Relaxed point defects in Sn3P4O14 (P21/c)

Each is one defect in a periodic cell, named by the atoms that it adds and removes. Nearby atoms may have rearranged, and its site needn't be the most stable one. Unless it was free, the lattice is the bulk crystal's, which may come from another functional.

One interstitial P atom (O56P17Sn12, charge -3), loosely relaxed in r2SCAN:
85
Lattice="6.4463 0 7.8622 2.719 8.8671 -7.3189 -2.719 8.8671 7.3189" pbc="T T T"
O 2.455 7.646 -5.684
P 3.35 7.253 -4.501
O 2.848 7.845 -3.197
O 4.824 9.893 -3.002
O 2.778 12.365 -2.694
Sn 3.561 9.055 -1.509
O 0.588 10.08 -1.53
O 2.844 5.515 -1.356
O 5.558 8.195 -1.154
P 1.64 14.777 -0.975
O 0.355 5.183 -0.882
O 1.417 7.469 -0.655
P 1.553 5.943 -0.451
O 3.373 12.188 -0.259
O 1.255 13.973 0.23
P 1.174 1.876 0.492
O 2.029 5.691 0.96
O 1.269 9.754 1.176
O 6.853 10.056 1.301
P 7.08 11.539 1.315
P 5.827 4.918 1.639
O 5.651 12.219 1.714
Sn 2.248 12.814 1.705
Sn 2.725 3.974 1.903
O 3.561 9.249 1.948
O -0.713 12.041 1.986
O 4.029 14.103 1.996
O 1.1 1.46 2.178
O 4.484 5.046 2.322
P 2.116 9.246 2.363
O 6.903 5.544 2.479
Sn 5.504 8.298 2.463
O 2.042 16.896 2.539
O 1.63 7.714 2.585
P 0.092 7.278 2.785
P 2.263 0.71 2.867
O 0.94 14.659 2.881
O 0.064 5.766 2.986
O 1.802 10.015 3.612
O -0.428 8.058 3.943
O 6.596 9.484 3.936
Sn 7.795 4.486 4.19
O 4.392 16.539 4.242
O 4.214 7.952 4.275
O 5.975 3.008 4.649
O 6.355 11.879 4.717
P 6.241 10.408 5.061
O 0.064 12.017 5.069
O 2.245 13.183 5.268
O 4.634 1.002 5.412
O 2.382 4.144 5.372
Sn 0.506 9.595 5.412
O 4.693 10.176 5.393
P 4.082 8.662 5.597
P 4.217 17.203 5.588
O 7.252 14.407 5.658
P 0.95 4.043 5.774
P 0.911 12.949 5.929
Sn 4.265 13.77 5.868
O 0.438 5.592 5.981
Sn 4.467 4.935 6.087
O 2.717 8.825 6.155
O -1.138 7.396 6.623
O 5.053 7.988 6.601
O 5.21 16.602 6.619
Sn -2.629 8.738 7.212
O 4.713 3.207 7.269
O 5.316 12.466 7.344
O 1.019 12.457 7.352
O 3.118 14.342 7.554
Sn 6.394 8.838 7.827
O 3.361 5.575 7.881
O 4.904 10.203 8.347
P 4.936 11.714 8.598
O 3.417 12.182 8.894
P 2.78 4.948 9.12
O 5.822 7.597 9.324
Sn 2.489 8.338 9.619
O 0.909 9.873 9.628
O 5.308 3.206 9.742
O 3.569 5.381 10.375
O 3.534 9.694 10.787
Sn 5.055 4.379 11.369
P 3.338 10.383 12.122
O 4.357 9.887 13.128

One interstitial P atom (O56P17Sn12, charge +2, atomic moments summing to 0.6 μB), loosely relaxed in r2SCAN:
85
Lattice="6.4463 0 7.8622 2.719 8.8671 -7.3189 -2.719 8.8671 7.3189" pbc="T T T"
O 2.138 7.673 -5.721
P 2.924 7.239 -4.476
Sn 1.345 4.436 -3.513
O 2.566 8 -3.233
O 2.754 12.417 -2.458
O 0.828 14.57 -2.208
O 0.793 5.681 -2.021
Sn 3.515 9.5 -1.951
P 6.838 8.545 -1.699
O 5.396 8.541 -1.318
O 3.164 5.829 -1.22
P 1.599 14.914 -0.92
P 1.636 6.104 -0.808
O 1.508 7.596 -0.568
O 3.487 12.352 -0.068
Sn 0.008 8.881 0.021
O 1.192 14.026 0.237
O 1.348 5.279 0.414
Sn 9.146 8.85 0.569
O 1.4 0.844 1.162
O 1.332 9.828 1.219
O 7.661 10.189 1.159
Sn 2.285 3.735 1.561
O -0.55 7.688 1.586
Sn 2.159 12.61 1.579
O 6.036 12.027 1.748
O 3.667 9.288 1.901
P 5.556 13.549 1.905
P 5.502 4.696 2.089
O 4.058 4.852 2.329
P 2.233 9.234 2.341
O 1.785 7.681 2.478
O 4.135 13.527 2.469
O 1.749 16.443 2.499
Sn 5.501 8.34 2.593
P 0.263 7.279 2.829
O 0.208 5.766 3.012
O 0.089 14.595 3.03
O 6.383 5.295 3.173
O 1.965 0.998 3.595
Sn -1.268 4.441 3.619
O 1.958 9.949 3.639
O 6.525 9.761 3.886
O -0.118 8.024 4.075
O 4.309 7.973 4.338
O 4.411 16.573 4.361
Sn 4.324 14.131 4.814
O 6.256 3.093 4.868
O 6.287 12.066 4.857
O 0.05 12.471 4.93
P 6.165 10.558 5.109
O 2.367 13.369 5.24
O 4.609 1.194 5.353
O 2.368 4.23 5.443
Sn 0.791 9.517 5.409
O 4.628 10.236 5.461
P 4.118 8.695 5.648
P 0.953 4.192 5.927
P 1.023 13.2 5.886
O 0.421 5.723 6.097
O 2.707 8.732 6.146
Sn 4.23 5.114 6.164
O 6.949 10.179 6.375
O -1.25 7.518 6.726
O 5.042 8.062 6.716
O 4.988 16.853 6.76
O 1.01 12.483 7.21
O 5.187 3.624 7.473
P 4.873 14.176 7.624
O 5.122 12.526 7.705
O 2.984 5.43 7.938
O 3.255 14.218 8.051
O 4.868 10.191 8.507
P 4.859 2.819 8.695
P 4.752 11.613 8.927
O 0.972 9.11 9.242
O 3.228 12.018 9.219
P -0.477 9.122 9.634
Sn 2.88 8.25 9.773
O 5.668 3.223 9.939
O 5.572 12.022 10.13
O 3.724 5.308 10.335
O 3.789 9.709 11.105
P 3.431 10.45 12.368
O 4.219 10.016 13.605

One interstitial P atom (O56P17Sn12, charge +4, atomic moments summing to 0.8 μB), loosely relaxed in r2SCAN:
85
Lattice="6.4463 0 7.8622 2.719 8.8671 -7.3189 -2.719 8.8671 7.3189" pbc="T T T"
O 2.314 7.795 -5.953
P 2.974 7.369 -4.595
O 2.399 8.187 -3.474
O 4.712 9.876 -3.475
O 2.757 12.204 -2.555
O 0.885 14.378 -2.106
Sn 3.093 9.525 -1.965
P 6.949 8.845 -1.695
P 3.666 12.797 -1.422
O 3.136 5.776 -1.277
P 1.581 6.044 -0.94
P 1.759 14.769 -0.91
O 1.432 7.537 -0.671
O 5.71 9.02 -0.712
O 7.783 8.293 -0.353
O 3.349 12.107 -0.12
O 1.221 5.199 0.251
O 1.36 14.148 0.388
P 6.522 8.73 0.735
O 1.543 9.599 1.095
O 7.173 10.101 1.173
O 1.552 1.041 1.326
Sn 2.367 3.939 1.59
P 5.696 4.924 1.715
O 5.8 12.106 1.72
Sn 2.237 12.646 1.713
O 3.79 8.732 1.892
P 5.452 13.701 1.917
O 4.238 5.126 2.054
P 2.309 8.921 2.243
O 4.01 13.791 2.298
O 1.756 7.417 2.391
P 2.354 0.396 2.52
O 1.806 16.596 2.52
P 0.223 7.114 2.804
O 6.504 5.466 2.945
O 0.089 5.606 2.948
O 0.17 14.749 2.935
Sn 5.153 7.728 3.111
O 2.122 9.694 3.522
Sn -1.27 13.388 3.561
O 6.217 9.387 3.814
O -0.032 7.864 4.072
Sn 7.794 13.167 4.163
O 4.245 16.751 4.534
O 6.448 3.137 4.736
O 3.853 7.778 4.662
O 6.287 11.762 4.664
O 0.101 12.501 4.734
P 6.057 10.314 5.019
Sn 0.797 9.564 5.184
O 4.748 1.416 5.37
O 2.402 13.198 5.38
O 2.391 3.903 5.496
O 4.543 10.106 5.496
O 7.256 5.69 5.642
P 0.98 13.125 5.844
P 3.904 8.68 5.908
O -2.165 10.238 5.9
Sn 4.382 13.846 5.925
O 0.525 5.487 6.024
Sn 4.157 5 6.122
O 6.943 9.899 6.213
O 2.533 8.933 6.434
O -0.901 7.447 6.538
O 4.871 8.018 6.892
O 0.786 12.374 7.14
Sn -2.09 8.81 7.277
O 5.282 12.38 7.318
O 4.995 3.408 7.395
O 3.421 14.52 7.788
O 3.099 5.523 7.944
Sn 6.412 8.827 7.925
O 4.931 10.216 8.552
P 4.886 11.749 8.617
P 4.553 2.822 8.685
O 3.356 12.226 8.93
O 5.846 7.634 9.471
O 1.085 9.289 9.487
Sn 2.99 8.301 9.765
O 5.684 12.22 9.84
O 5.459 3.034 9.878
O 3.658 5.276 10.391
O 3.98 9.565 11.323
P 3.626 10.55 12.39

One interstitial P atom (O56P17Sn12, charge -2, atomic moments summing to 0.7 μB), loosely relaxed in r2SCAN:
85
Lattice="6.4463 0 7.8622 2.719 8.8671 -7.3189 -2.719 8.8671 7.3189" pbc="T T T"
P 2.784 7.418 -4.149
O 4.63 10.048 -3.509
O 2.679 8.042 -2.788
O 2.702 12.333 -2.476
P 6.822 8.511 -1.749
Sn 3.594 9.587 -1.662
O 5.391 8.548 -1.285
P 3.6 12.821 -1.309
O 3.03 5.682 -1.18
P 1.487 6.006 -0.855
O 1.398 7.49 -0.593
O 3.15 12.268 0.009
Sn 0.082 17.518 0.06
O 1.125 5.151 0.324
P 0.786 14.574 0.329
O 5.704 5.411 0.597
O 1.318 9.71 1.133
O 7.519 10.15 1.118
O 1.315 1.184 1.373
O 1.944 14.421 1.402
O 3.726 9.028 1.46
Sn 2.128 3.732 1.665
O 5.988 12.018 1.784
P 5.461 4.702 1.908
P 5.546 13.556 1.976
P 2.365 9.046 2.073
Sn 2.389 12.53 2.076
O 1.853 7.497 2.203
O 4.042 4.682 2.362
Sn 5.832 8.341 2.389
P 2.106 0.497 2.479
P 0.325 7.196 2.586
O 4.204 13.51 2.638
O 1.532 16.716 2.624
O 8.235 7.945 2.715
O 0.292 5.705 2.918
O 6.361 5.334 2.993
O 0.003 14.755 3.251
O 2.286 9.687 3.423
Sn -1.253 4.446 3.58
O -0.022 8.121 3.706
O 6.589 9.848 3.802
O 4.518 7.95 4.146
Sn 7.706 4.447 4.199
O 4.28 16.675 4.238
O 6.188 3.09 4.751
O -1.53 6.028 4.847
O -0.059 12.445 4.809
O 6.328 12.099 4.852
P 6.193 10.586 5.043
Sn 0.85 9.493 5.166
O 4.651 10.208 5.338
O 4.616 1.181 5.4
P 4.184 8.631 5.442
O 2.265 13.112 5.443
O 2.332 3.694 5.692
O 7.122 5.632 5.757
O 2.751 8.583 5.873
P 0.84 13.034 5.917
O 0.702 5.54 5.996
P -0.67 6.388 6.084
Sn 4.056 4.951 6.166
Sn 4.202 13.957 6.169
O -0.166 7.789 6.262
O 6.95 10.147 6.302
O 5.052 8.033 6.574
O 4.935 16.69 6.631
O 0.643 12.279 7.207
O 5.052 12.37 7.407
O 5.092 3.586 7.454
Sn 6.387 8.872 7.804
O 2.875 5.359 7.947
O 4.899 10.16 8.528
P 4.78 2.759 8.681
P 4.765 11.664 8.699
O 3.239 12.024 9.069
O 5.898 7.488 9.22
O 0.835 9.277 9.371
Sn 2.651 8.246 9.782
O 5.632 3.185 9.897
O 5.582 12.161 9.906
O 3.848 5.341 10.239
O 3.656 9.707 10.992
P 3.418 10.434 12.299
O 4.303 10.012 13.44

One interstitial O atom (O57P16Sn12, charge +2), relaxed in r2SCAN:
85
Lattice="6.4463 0 7.8622 2.719 8.8671 -7.3189 -2.719 8.8671 7.3189" pbc="T T T"
O 2.307 7.95 -5.709
P 3.094 7.305 -4.534
O 2.925 8.074 -3.257
O 2.673 12.287 -2.579
O 0.875 14.513 -2.2
Sn 4.056 9.441 -2.051
O 5.814 8.203 -1.566
P 3.563 12.811 -1.426
O 3.137 5.756 -1.286
O 0.471 1.534 -1.102
P 1.703 14.826 -0.965
P 1.612 6.096 -0.912
O 1.543 7.593 -0.621
O 3.223 12.16 -0.108
O 1.235 5.264 0.286
O 1.203 14.148 0.281
O 1.292 9.719 1.219
O 6.612 10.049 1.393
P 6.913 11.561 1.474
Sn 2.451 4.048 1.631
O 5.824 7.24 1.62
O 3.672 9.183 1.728
Sn 2.134 12.752 1.686
P 5.379 5.772 1.936
O 5.523 12.2 1.908
O 3.876 5.634 2.038
P 5.301 13.816 2.008
P 2.236 9.103 2.253
O 1.793 7.556 2.388
O 3.849 13.968 2.358
O 1.94 16.319 2.361
Sn 5.468 8.862 2.61
P 0.274 7.133 2.775
O 0.024 14.706 2.882
O 0.184 5.626 2.979
O 6.049 5.406 3.275
O 2.609 0.796 3.463
O 2.117 9.805 3.576
O -0.043 7.923 4.01
Sn 7.637 4.561 4.125
O 6.654 9.636 4.067
Sn 7.746 13.255 4.113
O 4.45 7.96 4.154
O -0.052 12.532 4.672
O 6.241 11.983 4.905
O 6.226 3.283 5.077
P 6.163 10.515 5.229
Sn 0.884 9.446 5.285
O 2.303 13.1 5.336
O 4.615 10.121 5.374
O 4.777 1.233 5.457
O 2.298 3.873 5.521
P 4.168 8.568 5.528
P 4.536 17.356 5.505
O 7.244 5.793 5.695
P 0.87 13.078 5.793
O 2.736 8.494 5.943
O 0.479 5.519 6.046
Sn 4.057 4.948 6.233
Sn 4.173 13.668 6.273
O 6.871 10.173 6.526
O -0.915 7.479 6.575
O 5.076 7.961 6.605
O 5.414 16.83 6.64
O 0.652 12.333 7.086
Sn -2.307 8.709 7.281
O 4.558 11.807 7.411
O 4.604 3.218 7.451
Sn 6.424 8.74 7.896
O 2.979 5.553 8.003
O 3.21 13.816 8.121
O -0.868 9.594 8.393
P 4.334 11.399 8.827
O 4.719 9.794 8.85
O 1.378 8.666 8.998
O 5.864 7.508 9.413
O 2.877 11.196 9.373
P -0.066 8.892 9.494
O 5.194 12.153 9.845
O 5.214 3.042 9.889
Sn 3.028 9.267 10.036
O 3.554 5.384 10.439
O 2.308 7.989 11.447
O 4.225 9.876 11.608
P 3.554 10.691 12.721

One interstitial O atom (O57P16Sn12, charge -2), loosely relaxed in r2SCAN:
85
Lattice="6.4463 0 7.8622 2.719 8.8671 -7.3189 -2.719 8.8671 7.3189" pbc="T T T"
P 2.92 7.21 -4.578
O 2.647 7.985 -3.321
O 2.743 12.468 -2.443
O 0.85 14.617 -2.152
Sn 3.649 9.457 -2.065
P 6.93 8.591 -1.845
O 5.498 8.539 -1.366
O 0.659 10.23 -1.393
O 3.152 5.643 -1.334
P 1.657 6.046 -0.905
P 1.593 14.97 -0.867
O 1.655 7.557 -0.68
Sn 0.188 8.847 0.018
O 3.381 12.342 -0.032
O 1.185 14.132 0.316
O 1.325 5.297 0.352
Sn 9.093 8.908 0.531
O 7.642 10.279 1.142
O 1.276 0.832 1.232
O 1.548 9.738 1.202
O -0.328 7.552 1.538
Sn 2.221 3.666 1.582
Sn 2.161 12.707 1.701
O 4.394 6.71 1.762
O 6.001 12.092 1.777
P 5.03 5.373 2.027
O 8.573 7.645 2.049
P 5.493 13.634 1.975
O 3.79 9.403 2.069
Sn 5.621 8.351 2.395
P 2.348 9.226 2.403
O 4.068 13.564 2.442
O 1.745 16.359 2.381
O 3.974 4.386 2.514
O 1.928 7.664 2.59
P 0.392 7.232 2.843
O 0.008 14.585 2.941
O 0.297 5.728 3.097
O 6.101 5.583 3.165
O 2.166 0.871 3.524
Sn -1.33 4.498 3.66
O 1.952 9.959 3.664
O 6.933 9.825 3.982
Sn 7.553 4.504 4.074
O -0.047 8.007 4.056
O 4.56 7.899 4.275
O -0.12 12.44 4.63
O 6.155 3.204 4.875
O 6.376 12.089 4.944
P 6.398 10.568 5.144
O 2.255 12.918 5.315
O 4.65 1.301 5.424
Sn 0.912 9.432 5.448
O 4.85 10.152 5.363
O 2.343 4.194 5.552
P 4.347 8.637 5.561
P 0.816 12.946 5.746
O 7.228 5.679 5.753
P 0.91 4.196 5.985
O 2.914 8.676 6.03
Sn 4.193 5.169 6.218
O 0.426 5.744 6.164
Sn 4.096 13.655 6.334
O 5.108 16.863 6.593
O -1.229 7.594 6.716
O 5.227 8.024 6.675
O 0.549 12.206 7.033
O 4.731 11.938 7.344
O 5.152 3.724 7.518
O 2.965 5.493 7.986
O 3.009 13.756 8.097
P 4.813 2.895 8.728
P 4.493 11.325 8.717
O 5.288 10.002 8.767
O 0.912 8.977 8.91
O 3.064 10.919 9.027
P -0.443 9.026 9.514
Sn 3.036 8.734 9.616
O 5.158 12.242 9.78
O 5.629 3.291 9.965
O 3.704 5.365 10.363
O 4.003 9.734 11.364
O 1.76 7.987 11.459
P 3.467 10.573 12.471
O 4.216 10.287 13.786

One interstitial O atom (O57P16Sn12, charge -1, atomic moments summing to 0.8 μB), loosely relaxed in r2SCAN:
85
Lattice="6.4463 0 7.8622 2.719 8.8671 -7.3189 -2.719 8.8671 7.3189" pbc="T T T"
P 2.875 7.247 -4.571
O 2.593 8.045 -3.33
O 2.706 12.45 -2.438
O 0.837 14.607 -2.181
Sn 3.67 9.475 -2.053
O 0.658 10.133 -1.491
O 5.496 8.531 -1.394
O 3.155 5.64 -1.321
P 1.656 6.029 -0.905
P 1.564 14.967 -0.885
O 1.656 7.539 -0.678
Sn 0.231 8.838 0.039
O 3.332 12.338 -0.02
O 1.311 5.274 0.346
O 1.134 14.142 0.299
Sn 9.068 8.9 0.52
O 1.711 9.686 1.138
O 1.234 0.858 1.219
O 7.522 10.198 1.185
Sn 2.254 3.708 1.586
O 4.739 6.915 1.612
O -0.26 7.559 1.562
Sn 2.114 12.747 1.71
O 5.947 12.066 1.802
P 5.133 5.477 1.987
P 5.463 13.621 1.985
O 8.483 7.679 2.068
O 3.896 9.414 2.169
P 2.417 9.207 2.404
O 1.687 16.396 2.358
O 3.898 4.74 2.468
O 4.04 13.577 2.455
O 2.018 7.636 2.587
Sn 5.636 8.427 2.643
P 0.467 7.199 2.85
O -0.006 14.621 2.958
O 0.348 5.692 3.075
O 6.161 5.637 3.155
O 2.141 0.895 3.512
Sn -1.32 4.493 3.638
O 1.96 9.946 3.634
O 6.739 9.779 3.901
Sn 7.577 4.501 4.09
O 0.038 7.952 4.078
O 4.596 7.843 4.344
O -0.098 12.438 4.641
O 6.154 3.206 4.851
O 6.355 12.038 4.901
P 6.307 10.542 5.137
O 2.274 12.925 5.328
O 4.64 1.303 5.4
Sn 0.881 9.433 5.428
O 4.779 10.116 5.393
P 4.208 17.46 5.448
O 2.306 4.164 5.562
P 4.315 8.59 5.636
O 7.227 5.675 5.751
P 0.836 12.945 5.759
P 0.871 4.182 5.995
O 2.869 8.582 6.019
Sn 4.159 5.104 6.227
O 0.398 5.733 6.162
Sn 4.128 13.657 6.316
O 5.098 16.857 6.57
O -1.259 7.595 6.693
O 5.198 8.024 6.753
O 0.571 12.206 7.048
O 4.805 11.942 7.337
O 5.094 3.625 7.51
O 2.951 5.461 7.989
O 3.035 13.709 8.098
P 4.744 2.835 8.741
P 4.56 11.341 8.717
O 5.399 10.045 8.801
O 0.882 9.002 8.897
O 3.132 10.925 9.014
P -0.476 9.058 9.498
Sn 3.019 8.734 9.622
O 5.191 12.285 9.776
O 5.588 3.228 9.964
O 3.697 5.343 10.362
O 1.762 7.994 11.43
O 4.019 9.722 11.38
P 3.461 10.576 12.467
O 4.178 10.309 13.805

Sn in place of one P atom (O56P15Sn13, charge +1), loosely relaxed in r2SCAN:
84
Lattice="6.4463 0 7.8622 2.719 8.8671 -7.3189 -2.719 8.8671 7.3189" pbc="T T T"
P 2.778 7.279 -4.472
O 4.689 9.847 -3.738
Sn 1.587 13.16 -3.517
O 2.443 8.09 -3.259
Sn 3.43 9.671 -1.986
O 1.006 14.3 -1.948
P 6.697 8.681 -1.657
O 2.907 5.655 -1.327
O 5.287 8.78 -1.167
P 1.79 14.95 -0.785
P 1.488 6.008 -0.749
O 1.405 7.501 -0.591
O 3.995 12.214 0.085
O 1.216 5.227 0.492
Sn 9.054 8.828 0.538
O 1.64 14.136 0.479
O 7.632 10.269 1.084
O 1.256 0.844 1.189
O 1.238 9.764 1.202
Sn 2.661 12.623 1.597
Sn 2.247 3.652 1.677
P 5.482 4.691 1.827
O 6.174 12.191 1.761
O 3.577 9.286 1.938
O -0.68 3.164 2.124
O 8.447 7.664 2.12
O 4.037 4.731 2.204
Sn 5.45 8.246 2.328
P 2.133 9.219 2.339
O 4.35 13.876 2.345
O 1.717 7.655 2.478
O 1.605 16.439 2.494
P 0.199 7.212 2.785
O 6.319 5.272 2.999
O 0.251 5.733 3.092
O -0.078 14.645 3.099
O 6.484 9.582 3.731
O 1.836 9.897 3.65
O -0.3 8.057 3.923
O 4.429 7.681 4.19
O 4.157 16.798 4.363
O 0.493 3.466 4.6
O 6.4 11.823 4.833
O -0.108 12.375 4.759
O 6.201 3.144 4.856
P 6.194 10.326 5
O 3.47 4.925 5.325
Sn 0.714 9.311 5.404
O 4.661 9.917 5.404
O 2.221 13.155 5.364
O 4.53 1.335 5.456
P 4.119 8.397 5.469
P 0.811 13.007 5.83
Sn 1.618 4.474 5.882
O 2.712 8.414 5.939
O 6.878 5.549 5.981
O 0.582 6.194 6.13
Sn 4.218 13.891 6.081
O 6.946 9.853 6.256
Sn 4.855 5.404 6.609
O 5.011 7.652 6.61
O -1.405 7.521 6.711
O 4.875 16.89 6.733
O 0.627 12.276 7.129
O 5.117 12.353 7.373
O 5.41 3.694 7.541
Sn 6.353 8.818 7.889
O 3.09 14.288 7.868
O 3.474 5.649 8.084
O 4.805 10.086 8.408
P 4.745 11.604 8.618
P 4.945 2.865 8.747
O 3.22 12.004 8.979
O 0.847 9.024 9.127
O 5.862 7.479 9.334
P 3.083 4.867 9.362
P -0.575 9.087 9.61
Sn 2.671 8.19 9.947
O 5.551 12.005 9.859
O 3.953 5.306 10.531
O 3.627 9.759 11.106
Sn 4.997 13.198 11.397
P 3.341 10.5 12.381
O 4.167 10.036 13.586

Sn in place of one P atom (O56P15Sn13, charge +3), loosely relaxed in r2SCAN:
84
Lattice="6.4463 0 7.8622 2.719 8.8671 -7.3189 -2.719 8.8671 7.3189" pbc="T T T"
P 2.8 7.647 -4.249
O 2.478 6.228 -3.849
Sn 1.417 13.093 -3.651
O 2.648 8.651 -3.068
O 3.116 12.13 -2.911
Sn 3.769 10.175 -2.231
O 0.959 14.158 -2.01
P 6.672 8.807 -1.669
O 5.208 9.06 -1.287
O 2.9 5.711 -1.244
P 1.679 14.699 -0.76
P 1.458 6.038 -0.717
O 1.372 7.528 -0.566
O 3.974 11.505 -0.589
O 7.427 8.112 -0.518
O 1.156 16.092 -0.439
O 1.528 13.737 0.405
O 1.153 5.249 0.512
Sn 9.055 8.798 0.533
O 7.679 10.275 0.985
O 1.37 0.832 1.076
O 1.309 9.683 1.284
O 6.115 12.118 1.535
Sn 2.576 12.241 1.465
Sn 2.276 3.71 1.604
P 5.514 4.72 1.848
O 4.188 13.643 1.939
O 3.602 9.166 2.08
O 4.06 4.745 2.191
O 8.467 8.001 2.348
Sn 5.471 8.116 2.456
P 2.151 9.113 2.453
O 1.692 7.57 2.614
O 1.632 16.627 2.67
P 0.156 7.177 2.914
O 6.3 5.332 3.053
O 0.148 5.672 3.181
O 2.188 1.26 3.415
O 1.836 9.861 3.724
O 6.529 9.421 3.869
Sn 7.748 4.467 4.102
O -0.294 7.981 4.099
O 4.436 7.564 4.345
O 4.11 16.875 4.387
O -0.011 12.515 4.679
O 6.366 11.74 4.776
O 6.352 3.118 4.853
P 6.22 10.254 5.076
O 3.403 4.822 5.259
O 4.591 1.407 5.437
O 2.258 13.287 5.387
Sn 0.732 9.355 5.493
O 4.689 9.866 5.492
P 4.11 8.37 5.572
Sn 1.574 4.349 5.703
P 0.845 13.102 5.824
O 6.88 5.585 5.97
O 2.698 8.412 6.027
Sn 4.241 13.944 6.101
O 0.509 5.932 6.233
O 6.998 9.921 6.366
Sn 4.815 5.43 6.502
O 4.99 7.646 6.736
O 0.64 12.295 7.077
O 5.133 12.362 7.339
O 5.391 3.714 7.403
O 3.155 14.329 7.907
O 3.404 5.614 7.961
Sn 6.365 8.818 7.986
O 4.905 10.159 8.522
P 4.927 2.872 8.589
P 4.817 11.687 8.638
O 3.294 12.053 9.034
O 0.95 8.993 9.066
P 2.961 4.767 9.169
O 5.836 7.508 9.474
P -0.456 9.173 9.526
O 5.648 12.21 9.831
O 5.69 3.221 9.855
Sn 2.729 8.144 9.996
O 3.688 5.184 10.442
O 3.666 9.735 11.083
P 3.425 10.49 12.358
O 4.211 9.928 13.556

Sn in place of one P atom (O56P15Sn13, charge -1), loosely relaxed in r2SCAN:
84
Lattice="6.4463 0 7.8622 2.719 8.8671 -7.3189 -2.719 8.8671 7.3189" pbc="T T T"
O 2.203 7.676 -5.764
P 2.95 7.324 -4.47
Sn 1.378 4.471 -3.671
Sn 1.393 13.233 -3.689
O 4.801 9.895 -3.541
O 2.556 8.157 -3.28
O 2.849 12.282 -2.596
O 0.787 5.637 -2.091
Sn 3.575 9.483 -1.828
P 6.926 8.631 -1.659
O 3.124 5.726 -1.184
O 5.53 8.64 -1.119
P 1.579 6.033 -0.84
Sn 1.789 14.996 -0.812
O 1.447 7.525 -0.588
O 3.451 12.17 -0.175
Sn 0.058 0.128 0.07
O 1.238 5.221 0.376
O 1.434 14.084 0.826
O 7.61 10.175 1.138
O 1.347 9.717 1.178
O 1.293 1.051 1.419
Sn 2.258 3.832 1.714
O -0.582 7.687 1.65
O 6.015 12.038 1.669
Sn 2.389 12.546 1.705
P 5.591 4.774 1.866
O 3.656 9.173 1.91
O 4.155 4.807 2.295
P 2.211 9.146 2.323
O 4.172 13.659 2.299
P 2.247 0.375 2.429
O 1.766 7.583 2.469
O 1.775 16.56 2.547
Sn 5.465 8.165 2.576
P 0.251 7.188 2.845
O 6.471 5.358 2.994
O 0.196 5.679 2.963
O 0.122 14.708 3.15
O 1.908 9.825 3.622
O 6.468 9.583 3.848
O -0.093 7.861 4.153
O 4.356 16.767 4.344
O 4.248 7.85 4.357
O 6.258 3.168 4.746
O 6.279 11.901 4.758
O 0.013 12.451 4.846
P 6.145 10.421 5.055
O 4.667 1.31 5.43
O 2.529 3.697 5.435
Sn 0.706 9.491 5.438
O 4.604 10.12 5.431
O 2.346 13.099 5.466
O 7.117 14.416 5.573
P 4.065 8.598 5.656
P 1.088 3.97 5.828
O 0.884 5.517 5.898
P 0.928 13.057 5.935
Sn 4.217 4.937 6.032
Sn 4.335 13.922 6.098
O 2.655 8.672 6.153
O 6.94 10.033 6.31
O 4.988 7.982 6.736
O 5.203 16.905 6.678
O -1 8.038 6.798
O 0.711 12.325 7.237
O 5.22 3.587 7.441
O 5.269 12.486 7.483
O 3.097 5.415 7.812
Sn 6.393 8.843 7.895
O 3.157 14.349 7.887
O 4.926 10.209 8.497
P 4.824 2.813 8.666
P 4.872 11.713 8.711
O 3.333 12.09 9.027
P 2.871 4.742 9.142
O 0.947 9.254 9.249
O 5.631 3.179 9.916
Sn 2.81 8.269 9.905
O 5.649 12.102 9.974
O 3.82 5.299 10.206
O 3.863 9.686 11.231
P 3.473 10.55 12.404
O 4.258 10.281 13.688

Sn in place of one P atom (O56P15Sn13, charge -3), loosely relaxed in r2SCAN:
84
Lattice="6.4463 0 7.8622 2.719 8.8671 -7.3189 -2.719 8.8671 7.3189" pbc="T T T"
O 2.237 7.649 -5.797
P 2.921 7.338 -4.466
Sn 1.425 13.288 -3.583
O 4.656 9.996 -3.481
O 2.471 8.189 -3.308
O 2.839 12.238 -2.56
Sn 3.479 9.515 -1.771
P 6.868 8.62 -1.643
O 3.082 5.754 -1.223
O 5.478 8.677 -1.094
P 1.559 6.045 -0.851
O 1.412 7.541 -0.621
O 3.397 12.144 -0.131
O 1.248 5.251 0.388
O 1.748 14.344 0.908
O 1.268 9.701 1.134
O 7.777 10.122 1.147
O 1.257 1.066 1.42
Sn 2.349 3.864 1.657
O 6.086 11.861 1.722
Sn 2.236 12.602 1.699
P 5.649 4.865 1.775
O 3.602 9.08 1.753
P 5.585 13.395 1.899
O -0.79 3.132 2.172
O 4.201 4.854 2.211
P 2.177 9.127 2.248
O 1.7 7.571 2.398
P 2.171 0.485 2.502
Sn 5.438 8.16 2.477
O 4.202 13.359 2.459
O 1.758 16.644 2.626
P 0.173 7.218 2.754
O 6.468 5.385 2.997
O 0.153 5.725 2.991
O 0.093 14.726 3.171
O 1.967 9.801 3.555
O 6.376 9.62 3.768
O -0.238 8.04 3.938
Sn 7.761 4.484 4.214
O 4.242 7.811 4.278
O 4.27 16.766 4.349
O 6.164 3.181 4.768
O 6.159 11.897 4.769
O -0.125 12.452 4.894
P 6.041 10.408 5.003
O 2.275 13.131 5.297
O 4.619 1.299 5.449
Sn 0.529 9.472 5.393
O 4.515 10.074 5.387
O 2.486 3.584 5.509
P 3.993 8.54 5.578
O 7.011 14.346 5.647
O 7.162 5.647 5.793
P 1.041 3.975 5.883
O 0.874 5.489 5.881
P 0.927 13.077 5.861
O 2.576 8.568 6.043
Sn 5.013 13.932 5.956
Sn 4.145 4.81 6.094
O 6.867 9.985 6.228
O 4.911 7.957 6.682
O -0.85 8.064 6.71
O 5.16 16.88 6.663
O 0.742 12.365 7.195
Sn -2.554 8.865 7.301
O 5.28 3.58 7.548
Sn 0.469 6.696 7.637
O 5.538 12.508 7.599
Sn 6.324 8.832 7.831
O 2.975 5.183 7.856
O 3.266 14.486 7.869
O 4.908 10.23 8.46
P 4.924 11.734 8.723
P 4.928 2.739 8.751
O 3.39 12.169 8.92
O 5.811 7.58 9.354
O 0.897 9.438 9.398
Sn 2.67 8.234 9.855
O 5.592 12.036 10.072
O 3.847 5.197 10.173
O 3.716 9.748 11.113
P 3.402 10.545 12.347
O 4.256 10.198 13.566
